Relaxed structures from a DFT study of Hf(NEtMe)4 adsorbed on Si(111), with one H on each top Si atom

They can include metastable forms and reference structures, such as a clean host or a free molecule. Learned potentials proposed many of the starting structures, and made any amorphous part.

A slab (C12H56HfN4Si72), relaxed in r2SCAN+rVV10 with the first 36 atoms held:
145
Lattice="13.3149 0 0 -6.6574 11.531 0 0 0 34" pbc="T T F"
H 4.438 0 5
H 11.096 0 5
H 1.11 1.922 5
H 7.767 1.922 5
H -2.219 3.844 5
H 4.438 3.844 5
H 1.11 5.766 5
H 7.767 5.766 5
H -2.219 7.687 5
H 4.438 7.687 5
H -5.548 9.609 5
H 1.11 9.609 5
Si 4.438 0 6.496
Si 11.096 0 6.496
Si 1.11 1.922 6.496
Si 7.767 1.922 6.496
Si -2.219 3.844 6.496
Si 4.438 3.844 6.496
Si 1.11 5.766 6.496
Si 7.767 5.766 6.496
Si -2.219 7.687 6.496
Si 4.438 7.687 6.496
Si -5.548 9.609 6.496
Si 1.11 9.609 6.496
Si 0 0 7.28
Si 6.657 0 7.28
Si 3.329 1.922 7.28
Si 9.986 1.922 7.28
Si 0 3.844 7.28
Si 6.657 3.844 7.28
Si -3.329 5.766 7.28
Si 3.329 5.766 7.28
Si 0 7.687 7.28
Si 6.657 7.687 7.28
Si -3.329 9.609 7.28
Si 3.329 9.609 7.28
Si 0.003 0 9.632
Si 3.328 1.918 9.629
Si 9.985 1.921 9.629
Si -0.004 3.843 9.627
Si 6.654 3.844 9.627
Si -3.33 5.766 9.629
Si 3.331 5.768 9.627
Si 0.001 7.683 9.627
Si 6.656 7.685 9.631
Si -3.332 9.611 9.632
Si 3.329 9.61 9.629
Si 0 11.53 9.628
Si 2.219 0.001 10.434
Si 8.876 0 10.416
Si 5.548 1.921 10.411
Si 12.204 1.92 10.416
Si 2.219 3.845 10.398
Si 8.873 3.844 10.409
Si -1.112 5.764 10.419
Si 5.547 5.764 10.423
Si -4.439 7.688 10.418
Si 2.22 7.689 10.414
Si -1.109 9.604 10.405
Si 5.549 9.61 10.415
Si 2.218 3.846 12.739
Si 2.219 0.006 12.797
Si 8.875 0 12.769
Si 5.548 1.921 12.76
Si 12.203 1.921 12.768
Si 8.87 3.844 12.758
Si -1.112 5.762 12.773
Si 5.543 5.758 12.779
Si 2.221 7.688 12.765
Si 8.874 7.687 12.771
Si -1.106 9.6 12.751
Si 5.548 9.609 12.766
Si 1.106 1.944 13.529
Si 7.765 1.924 13.526
Si 4.424 3.833 13.526
Si 11.085 3.84 13.523
Si 1.114 5.762 13.513
Si 7.765 5.763 13.533
Si -2.219 7.687 13.53
Si 4.439 7.688 13.528
Si 1.108 9.607 13.527
Si 7.764 9.607 13.539
Si -2.203 11.522 13.518
Si 4.437 11.53 13.53
H 7.763 1.929 15.023
H 1.11 2.03 15.021
H 4.381 3.806 15.02
H 11.05 3.831 15.016
H 1.131 5.747 15.006
H 7.772 5.757 15.029
H -2.214 7.698 15.027
H 4.443 7.7 15.023
H 1.099 9.604 15.023
H 7.751 9.585 15.036
H -2.137 11.499 15.009
H 4.434 11.527 15.027
H 2.139 0.242 15.995
H -0.116 3.684 16.39
H 4.645 5.531 16.531
H -0.075 0.709 16.59
H -0.661 5.348 16.629
H 3.449 1.199 16.655
H 2.25 6.297 16.813
C 2.568 0.614 16.94
H 5.327 3.057 17.079
C -0.529 4.377 17.131
H -2.951 10.322 17.223
H 3.421 7.54 17.279
H -1.531 4.007 17.392
C 4.146 5.524 17.515
C 3.032 6.552 17.531
C 0.273 0.932 17.611
N 1.613 1.491 17.593
N 3.685 4.191 17.837
C -3.65 10.949 17.781
H -0.436 1.641 18.049
C 4.789 3.266 18.017
H -4.501 10.326 18.063
H 0.199 0.003 18.193
H 4.925 5.822 18.24
N 0.355 4.483 18.273
H 4.436 2.296 18.401
Hf 1.983 3.291 18.505
H 2.567 6.611 18.518
H 5.521 3.643 18.748
H -0.291 6.42 18.747
H -3.157 11.283 18.698
C -0.085 5.463 19.253
H -2.175 4.862 19.411
H 0.738 5.652 19.951
C -1.311 5.034 20.055
H 1.397 0.575 20.242
H 3.494 4.893 20.41
H -0.002 1.634 20.467
N 2.271 3.177 20.534
H -1.097 4.11 20.598
H -1.587 5.803 20.78
C 0.862 1.19 20.969
C 3.089 4.205 21.157
C 1.765 2.266 21.54
H 3.939 3.773 21.706
H 0.489 0.541 21.762
H 2.508 4.799 21.88
H 2.605 1.794 22.077
H 1.21 2.837 22.304

A slab (C12H56HfN4Si72), relaxed in r2SCAN+rVV10 with the first 36 atoms held:
145
Lattice="13.3149 0 0 -6.6574 11.531 0 0 0 34" pbc="T T F"
H 4.438 0 5
H 11.096 0 5
H 1.11 1.922 5
H 7.767 1.922 5
H -2.219 3.844 5
H 4.438 3.844 5
H 1.11 5.766 5
H 7.767 5.766 5
H -2.219 7.687 5
H 4.438 7.687 5
H -5.548 9.609 5
H 1.11 9.609 5
Si 4.438 0 6.496
Si 11.096 0 6.496
Si 1.11 1.922 6.496
Si 7.767 1.922 6.496
Si -2.219 3.844 6.496
Si 4.438 3.844 6.496
Si 1.11 5.766 6.496
Si 7.767 5.766 6.496
Si -2.219 7.687 6.496
Si 4.438 7.687 6.496
Si -5.548 9.609 6.496
Si 1.11 9.609 6.496
Si 0 0 7.28
Si 6.657 0 7.28
Si 3.329 1.922 7.28
Si 9.986 1.922 7.28
Si 0 3.844 7.28
Si 6.657 3.844 7.28
Si -3.329 5.766 7.28
Si 3.329 5.766 7.28
Si 0 7.687 7.28
Si 6.657 7.687 7.28
Si -3.329 9.609 7.28
Si 3.329 9.609 7.28
Si 6.661 0.001 9.632
Si 13.309 0.003 9.624
Si 3.33 1.922 9.628
Si 9.984 1.919 9.632
Si -0.001 3.847 9.63
Si 6.657 3.842 9.63
Si -3.328 5.767 9.628
Si 3.33 5.764 9.627
Si -0.002 7.689 9.631
Si 6.656 7.687 9.628
Si -3.327 9.609 9.629
Si 3.326 9.612 9.631
Si 2.213 0 10.399
Si 8.876 -0.001 10.436
Si -1.111 1.925 10.414
Si 5.549 1.921 10.422
Si 2.22 3.843 10.415
Si 8.878 3.846 10.41
Si -1.11 5.768 10.421
Si 5.549 5.765 10.415
Si -4.439 7.688 10.412
Si 2.22 7.685 10.408
Si -1.107 9.614 10.421
Si 5.547 9.61 10.41
Si 2.208 0.001 12.742
Si -1.11 1.927 12.765
Si 5.548 1.92 12.776
Si 2.22 3.842 12.766
Si 8.877 3.847 12.758
Si -1.112 5.771 12.776
Si 5.55 5.766 12.767
Si -4.44 7.689 12.761
Si 2.221 7.684 12.755
Si -1.106 9.617 12.775
Si 5.549 9.612 12.758
Si 2.217 11.525 12.799
Si 4.415 0.002 13.517
Si 11.106 0.002 13.531
Si 1.11 1.92 13.523
Si 7.77 1.933 13.536
Si -2.222 3.846 13.531
Si 4.439 3.844 13.53
Si 1.112 5.766 13.523
Si 7.769 5.767 13.527
Si -2.223 7.7 13.524
Si 4.44 7.691 13.517
Si -5.548 9.612 13.52
Si 1.112 9.591 13.548
H 4.333 0.006 15.006
H 11.143 0 15.027
H 1.116 1.911 15.019
H 7.782 1.985 15.03
H 4.442 3.838 15.026
H 11.086 3.841 15.028
H 1.12 5.765 15.018
H 7.773 5.765 15.023
H -2.237 7.727 15.018
H 4.449 7.701 15.011
H 1.123 9.511 15.043
H -5.543 9.62 15.016
H 0.008 11.394 15.772
H 2.342 11.339 16.199
H 3.386 5.736 16.391
H -1.558 6.411 16.648
H 2.128 7.815 16.73
H 5.201 1.526 16.832
C -0.242 11.262 16.841
H -1.109 10.59 16.859
H 0.157 6.387 17.005
H 3.792 8.042 17.241
C 2.136 11.263 17.279
C 6.011 1.085 17.419
H 6.844 1.791 17.41
C 3.091 6.012 17.405
H -2.857 8.324 17.373
C -0.829 6.499 17.469
C 2.857 7.517 17.503
N 0.863 10.616 17.522
H 8.845 0.75 17.688
H 2.183 5.459 17.662
H 2.949 10.687 17.731
H -0.992 4.387 17.93
H 3.887 5.691 18.079
N -0.917 7.822 18.064
C -2.28 8.251 18.308
C -1.041 5.347 18.45
H 5.668 0.977 18.451
Hf 0.623 8.991 18.736
N 2.377 7.976 18.798
H -2.294 9.242 18.777
H -2.015 5.409 18.938
H -2.832 7.577 18.98
H -0.272 5.359 19.225
H 4.307 8.196 19.627
C 3.321 7.775 19.876
H 7.575 0.179 20.064
H 3.471 6.714 20.116
N 0.299 9.772 20.6
H -1.135 7.387 20.754
H 2.963 8.272 20.779
C 0.537 11.166 20.93
H 0.562 7.101 21.158
H 6.274 0.139 21.264
C -0.366 7.564 21.508
H 1.271 11.264 21.744
C -0.172 9.048 21.767
H -1.118 9.483 22.13
H -0.667 7.051 22.423
H 0.55 9.179 22.59

A slab (C12H56HfN4Si72), relaxed in r2SCAN+rVV10 with the first 36 atoms held:
145
Lattice="13.3149 0 0 -6.6574 11.531 0 0 0 34" pbc="T T F"
H 4.438 0 5
H 11.096 0 5
H 1.11 1.922 5
H 7.767 1.922 5
H -2.219 3.844 5
H 4.438 3.844 5
H 1.11 5.766 5
H 7.767 5.766 5
H -2.219 7.687 5
H 4.438 7.687 5
H -5.548 9.609 5
H 1.11 9.609 5
Si 4.438 0 6.496
Si 11.096 0 6.496
Si 1.11 1.922 6.496
Si 7.767 1.922 6.496
Si -2.219 3.844 6.496
Si 4.438 3.844 6.496
Si 1.11 5.766 6.496
Si 7.767 5.766 6.496
Si -2.219 7.687 6.496
Si 4.438 7.687 6.496
Si -5.548 9.609 6.496
Si 1.11 9.609 6.496
Si 0 0 7.28
Si 6.657 0 7.28
Si 3.329 1.922 7.28
Si 9.986 1.922 7.28
Si 0 3.844 7.28
Si 6.657 3.844 7.28
Si -3.329 5.766 7.28
Si 3.329 5.766 7.28
Si 0 7.687 7.28
Si 6.657 7.687 7.28
Si -3.329 9.609 7.28
Si 3.329 9.609 7.28
Si 13.312 -0.001 9.629
Si 3.326 1.924 9.63
Si 9.985 1.921 9.629
Si 0.004 3.843 9.631
Si 6.659 3.844 9.625
Si -3.328 5.763 9.629
Si 3.325 5.762 9.631
Si -0.003 7.689 9.631
Si 6.659 7.692 9.627
Si -3.327 9.607 9.629
Si 3.327 9.608 9.629
Si -0.001 11.527 9.628
Si 8.875 -0.001 10.414
Si -1.111 1.923 10.414
Si 5.549 1.921 10.403
Si 2.219 3.841 10.438
Si 8.876 3.843 10.416
Si -1.109 5.763 10.414
Si 5.549 5.769 10.399
Si -4.436 7.686 10.415
Si 2.216 7.687 10.413
Si -1.112 9.61 10.429
Si 5.545 9.609 10.419
Si -4.439 11.529 10.407
Si 5.551 1.921 12.747
Si 5.552 5.771 12.742
Si -1.11 1.922 12.764
Si 2.219 3.834 12.802
Si 8.874 3.842 12.769
Si -1.11 5.763 12.764
Si -4.436 7.684 12.766
Si 2.214 7.686 12.763
Si -1.116 9.616 12.788
Si 5.543 9.607 12.773
Si -4.441 11.528 12.752
Si 2.216 11.529 12.764
Si 4.429 0.018 13.53
Si 11.091 0.004 13.524
Si 1.102 1.901 13.54
Si 7.763 1.919 13.525
Si 4.461 3.849 13.508
Si 11.094 3.843 13.529
Si 1.106 5.769 13.537
Si 7.763 5.766 13.524
Si -2.218 7.681 13.533
Si 4.433 7.678 13.521
Si -5.547 9.607 13.516
Si 1.11 9.608 13.534
H 11.079 0.019 15.02
H 4.402 0.08 15.022
H 1.083 1.824 15.033
H 7.751 1.915 15.022
H 11.093 3.843 15.025
H 4.548 3.869 14.997
H 1.091 5.802 15.033
H 7.748 5.768 15.021
H 4.427 7.648 15.016
H -2.217 7.653 15.028
H -5.545 9.61 15.008
H 1.123 9.609 15.031
H 2.104 3.687 15.925
H 5.419 9.538 16.221
H -3.017 9.716 16.189
H 3.403 2.699 16.556
H -0.082 3.318 16.631
H -6.358 11.392 16.631
C 2.575 3.345 16.861
H -1.204 11.052 16.947
H 3.801 5.133 16.959
H -4.528 9.707 17.11
C 5.826 9.661 17.227
C -3.451 9.865 17.19
H 12.05 0.233 17.337
H 6.66 8.966 17.348
H 5.155 1.919 17.419
C 6.271 11.104 17.445
N 1.623 2.556 17.622
C 3.128 4.56 17.603
C 0.306 3.165 17.651
N -3.153 11.184 17.712
H -3.047 9.067 17.834
H 2.327 5.23 17.921
H 5.044 9.378 17.934
C -1.719 11.344 17.878
C 5.347 1.23 18.244
H -0.402 2.525 18.184
H 0.299 4.144 18.15
H 6.413 1.275 18.473
H 3.684 4.248 18.49
Hf 2.041 0.808 18.605
H -1.349 10.644 18.649
N -6.384 11.353 18.719
H 4.808 1.589 19.128
H 11.786 0.096 19.791
C 6.089 11.091 19.867
H 5.856 10.026 19.988
H 1.745 3.758 20.087
H -3.125 10.819 20.43
N 2.548 1.153 20.548
H 0.386 2.821 20.713
H 6.591 11.425 20.776
C 1.347 3.271 20.978
C 3.363 0.103 21.141
H 4.35 0.476 21.455
C 2.307 2.219 21.499
H 1.166 4.032 21.738
H 3.26 2.696 21.786
H -3.78 11.203 22.029
H 1.901 1.786 22.428

A slab (C12H56HfN4Si72), relaxed in r2SCAN+rVV10 with the first 36 atoms held:
145
Lattice="13.3149 0 0 -6.6574 11.531 0 0 0 34" pbc="T T F"
H 4.438 0 5
H 11.096 0 5
H 1.11 1.922 5
H 7.767 1.922 5
H -2.219 3.844 5
H 4.438 3.844 5
H 1.11 5.766 5
H 7.767 5.766 5
H -2.219 7.687 5
H 4.438 7.687 5
H -5.548 9.609 5
H 1.11 9.609 5
Si 4.438 0 6.496
Si 11.096 0 6.496
Si 1.11 1.922 6.496
Si 7.767 1.922 6.496
Si -2.219 3.844 6.496
Si 4.438 3.844 6.496
Si 1.11 5.766 6.496
Si 7.767 5.766 6.496
Si -2.219 7.687 6.496
Si 4.438 7.687 6.496
Si -5.548 9.609 6.496
Si 1.11 9.609 6.496
Si 0 0 7.28
Si 6.657 0 7.28
Si 3.329 1.922 7.28
Si 9.986 1.922 7.28
Si 0 3.844 7.28
Si 6.657 3.844 7.28
Si -3.329 5.766 7.28
Si 3.329 5.766 7.28
Si 0 7.687 7.28
Si 6.657 7.687 7.28
Si -3.329 9.609 7.28
Si 3.329 9.609 7.28
Si 6.659 0.004 9.623
Si 3.327 1.923 9.629
Si 9.984 1.927 9.631
Si -0.001 3.846 9.629
Si 6.66 3.845 9.63
Si 3.325 5.766 9.627
Si 9.984 5.764 9.633
Si -0.001 7.686 9.629
Si 6.658 7.689 9.631
Si -3.331 9.608 9.629
Si 3.33 9.609 9.63
Si -6.658 11.53 9.628
Si 2.219 0.001 10.414
Si 8.877 0.001 10.41
Si -1.109 1.922 10.407
Si 5.547 1.923 10.41
Si 2.217 3.845 10.417
Si 8.875 3.846 10.435
Si -1.113 5.766 10.421
Si 5.544 5.766 10.406
Si -4.438 7.686 10.423
Si 2.218 7.688 10.416
Si -1.107 9.615 10.399
Si 5.549 9.61 10.424
Si -1.105 9.62 12.742
Si 2.218 0 12.766
Si 8.877 0.001 12.759
Si -1.109 1.923 12.753
Si 5.547 1.921 12.759
Si 2.216 3.843 12.769
Si 8.87 3.85 12.798
Si -1.113 5.768 12.776
Si 5.542 5.766 12.751
Si -4.438 7.684 12.777
Si 2.216 7.688 12.769
Si 5.549 9.612 12.779
Si 4.439 0 13.521
Si 11.093 0.009 13.523
Si 1.106 1.921 13.527
Si 7.762 1.914 13.53
Si -2.214 3.838 13.536
Si 4.439 3.843 13.518
Si 1.107 5.766 13.531
Si 7.746 5.775 13.545
Si -2.208 7.708 13.515
Si 4.437 7.685 13.523
Si -5.542 9.609 13.533
Si 1.107 9.613 13.522
H 11.081 0.037 15.016
H 1.098 1.919 15.024
H 7.746 1.882 15.026
H -2.175 3.801 15.03
H 4.448 3.832 15.013
H 1.099 5.766 15.027
H 7.667 5.808 15.039
H 4.441 7.669 15.017
H -2.16 7.775 15.004
H -5.52 9.605 15.027
H 1.096 9.616 15.019
H -2.212 11.523 15.017
H 9.851 5.787 15.775
H 8.537 3.872 16.23
H 3.297 5.742 16.346
H 5.527 9.329 16.348
H 5.724 5.758 16.772
C -3.48 6.138 16.822
H -3.632 7.222 16.763
H -1.317 6.307 16.869
H 6.393 10.745 16.953
C 5.618 10.014 17.194
C 8.614 4.111 17.302
H 5.016 4.239 17.301
H 4.675 10.554 17.302
C 3.664 5.915 17.361
H -4.797 9.721 17.355
H -1.922 4.781 17.51
C 5.057 5.318 17.532
N 8.711 5.542 17.517
C -2.121 5.853 17.456
H 3.679 6.993 17.538
H 9.478 3.555 17.694
H 7.721 3.709 17.792
H 2.95 5.464 18.051
C -4.952 9.256 18.339
N 7.155 8.457 18.418
H -2.079 6.257 18.47
H -4.066 8.637 18.538
C 5.94 9.246 18.472
H 5.109 8.572 18.704
N 5.651 5.521 18.846
Hf 7.438 6.479 18.82
H -4.95 10.06 19.092
H 6.002 9.964 19.308
H 4.812 3.771 19.684
C 4.952 4.839 19.913
H 9.392 4.608 20.045
H 3.958 5.262 20.109
N 8.205 6.223 20.698
H 5.529 4.911 20.837
C 9.167 5.165 20.957
H 7.249 8.824 21.083
H -3.197 5.566 21.342
H 5.946 7.648 21.288
H 8.789 4.453 21.706
C 6.867 8.037 21.734
C 7.892 6.933 21.923
H 8.81 7.359 22.36
H 7.515 6.214 22.671
H 6.608 8.482 22.696

A slab (H24Si72), relaxed in r2SCAN+rVV10 with the first 36 atoms held:
96
Lattice="13.3149 0 0 -6.6574 11.531 0 0 0 27" pbc="T T F"
H 4.438 0 5
H 11.096 0 5
H 1.11 1.922 5
H 7.767 1.922 5
H -2.219 3.844 5
H 4.438 3.844 5
H 1.11 5.766 5
H 7.767 5.766 5
H -2.219 7.687 5
H 4.438 7.687 5
H -5.548 9.609 5
H 1.11 9.609 5
Si 4.438 0 6.496
Si 11.096 0 6.496
Si 1.11 1.922 6.496
Si 7.767 1.922 6.496
Si -2.219 3.844 6.496
Si 4.438 3.844 6.496
Si 1.11 5.766 6.496
Si 7.767 5.766 6.496
Si -2.219 7.687 6.496
Si 4.438 7.687 6.496
Si -5.548 9.609 6.496
Si 1.11 9.609 6.496
Si 0 0 7.28
Si 6.657 0 7.28
Si 3.329 1.922 7.28
Si 9.986 1.922 7.28
Si 0 3.844 7.28
Si 6.657 3.844 7.28
Si -3.329 5.766 7.28
Si 3.329 5.766 7.28
Si 0 7.687 7.28
Si 6.657 7.687 7.28
Si -3.329 9.609 7.28
Si 3.329 9.609 7.28
Si 0 -0.001 9.629
Si 6.657 0 9.629
Si 3.329 1.921 9.629
Si 9.986 1.922 9.629
Si 0 3.843 9.629
Si 6.657 3.844 9.629
Si -3.329 5.765 9.629
Si 3.329 5.766 9.629
Si 0 7.686 9.629
Si 6.657 7.686 9.629
Si -3.329 9.61 9.629
Si 3.328 9.609 9.629
Si 2.219 0 10.416
Si 8.876 0 10.415
Si -1.11 1.922 10.415
Si 5.548 1.922 10.415
Si 2.219 3.844 10.414
Si 8.876 3.844 10.415
Si -1.11 5.765 10.415
Si 5.547 5.765 10.416
Si -4.439 7.687 10.415
Si 2.219 7.687 10.415
Si -1.11 9.609 10.415
Si 5.548 9.609 10.415
Si 2.219 -0.001 12.767
Si 8.876 -0.001 12.766
Si -1.11 1.921 12.766
Si 5.548 1.921 12.767
Si 2.219 3.843 12.765
Si 8.877 3.843 12.766
Si -1.11 5.765 12.767
Si 5.548 5.765 12.767
Si -4.438 7.687 12.766
Si 2.219 7.687 12.767
Si -1.11 9.609 12.766
Si 5.547 9.608 12.766
Si 4.438 0 13.528
Si 11.095 0 13.527
Si 1.109 1.921 13.528
Si 7.767 1.921 13.528
Si -2.219 3.843 13.528
Si 4.438 3.844 13.528
Si 1.11 5.765 13.528
Si 7.767 5.765 13.528
Si -2.219 7.687 13.528
Si 4.438 7.687 13.528
Si -5.548 9.608 13.528
Si 1.109 9.609 13.528
H 4.437 -0.001 15.023
H 11.096 0 15.023
H 1.109 1.921 15.023
H 7.767 1.921 15.023
H -2.22 3.843 15.024
H 4.438 3.843 15.024
H 1.109 5.765 15.024
H 7.767 5.766 15.023
H -2.22 7.687 15.024
H 4.439 7.687 15.024
H -5.547 9.609 15.023
H 1.11 9.609 15.024

The free adsorbate (C12H32HfN4), relaxed in r2SCAN+rVV10:
49
C12H32HfN4
Hf 0.192 0.133 -0.054
C 1.149 -3.686 -1.304
C 0.758 -2.334 -1.896
N -0.187 -1.583 -1.086
C -1.527 -2.138 -1.11
H 1.609 -3.553 -0.322
H 0.282 -4.339 -1.185
H 1.863 -4.2 -1.951
H 0.339 -2.489 -2.904
H 1.659 -1.728 -2.028
H -2.225 -1.471 -0.595
H -1.888 -2.257 -2.143
H -1.6 -3.118 -0.62
C -3.232 1.722 1.337
C -1.949 2.25 0.702
N -1.392 1.375 -0.317
C -2.109 1.43 -1.576
H -3.039 0.765 1.825
H -4.017 1.574 0.594
H -3.612 2.42 2.087
H -2.134 3.247 0.27
H -1.202 2.39 1.491
H -3.164 1.137 -1.478
H -1.654 0.752 -2.303
H -2.087 2.442 -2.008
C -0.85 -2.204 2.306
C 0.008 -1.118 2.926
N 0.409 -0.109 1.97
C 1.17 0.945 2.619
H -0.314 -2.718 1.506
H -1.763 -1.78 1.881
H -1.14 -2.941 3.056
H -0.547 -0.642 3.751
H 0.899 -1.574 3.393
H 1.494 1.701 1.894
H 2.076 0.557 3.11
H 0.577 1.46 3.39
C 1.168 2.898 -2.072
C 2.338 2.098 -1.531
N 1.92 0.936 -0.781
C 3.056 0.15 -0.332
H 1.523 3.767 -2.627
H 0.52 3.242 -1.263
H 0.562 2.288 -2.746
H 2.969 2.748 -0.901
H 2.981 1.784 -2.369
H 3.736 0.733 0.308
H 3.645 -0.242 -1.174
H 2.728 -0.716 0.261
